Relaxed structures: Ca2LaCP

Hydrostatic pressure was applied to Ca2LaCP. The atoms and the lattice relaxed at each pressure.

Ca2LaCP (P4mm), at 2 GPa, relaxed in r2SCAN (VASP):
{"group": "P4mm", "cell": {"a": 4.571, "c": 5.892}, "sites": [["C", "1b", 0.5, 0.5, 0.5866], ["Ca", "2c", 0, 0.5, 0.4475], ["La", "1b", 0.5, 0.5, 0.9663], ["P", "1a", 0, 0, 0.1174]]}

Ca2LaCP (P4mm), at 2 GPa, relaxed in PBEsol (VASP):
{"group": "P4mm", "cell": {"a": 4.541, "c": 5.719}, "sites": [["C", "1b", 0.5, 0.5, 0.5823], ["Ca", "2c", 0, 0.5, 0.4511], ["La", "1b", 0.5, 0.5, 0.9729], ["P", "1a", 0, 0, 0.1078]]}

Ca2LaCP (P4mm), at 4 GPa, relaxed in r2SCAN (VASP) (doubtful: the cell's symmetry or starting geometry may have kept it from a lower structure):
{"group": "P4mm", "cell": {"a": 4.744, "c": 5.04}, "sites": [["C", "1b", 0.5, 0.5, 0.5398], ["Ca", "2c", 0, 0.5, 0.4851], ["La", "1b", 0.5, 0.5, 0.9985], ["P", "1a", 0, 0, 0.0569]]}

Ca2LaCP (P4mm), at 4 GPa, relaxed in PBEsol (VASP):
{"group": "P4mm", "cell": {"a": 4.719, "c": 4.887}, "sites": [["C", "1b", 0.5, 0.5, 0.5288], ["Ca", "2c", 0, 0.5, 0.4964], ["La", "1b", 0.5, 0.5, 0.0066], ["P", "1a", 0, 0, 0.0369]]}

Ca2LaCP (P4mm), at 6 GPa, relaxed in r2SCAN (VASP):
{"group": "P4mm", "cell": {"a": 4.727, "c": 4.92}, "sites": [["C", "1b", 0.5, 0.5, 0.5324], ["Ca", "2c", 0, 0.5, 0.4938], ["La", "1b", 0.5, 0.5, 0.0044], ["P", "1a", 0, 0, 0.0408]]}

Ca2LaCP (P4mm), at 6 GPa, relaxed in PBEsol (VASP):
{"group": "P4mm", "cell": {"a": 4.685, "c": 4.827}, "sites": [["C", "1b", 0.5, 0.5, 0.5275], ["Ca", "2c", 0, 0.5, 0.499], ["La", "1b", 0.5, 0.5, 0.0087], ["P", "1a", 0, 0, 0.0309]]}
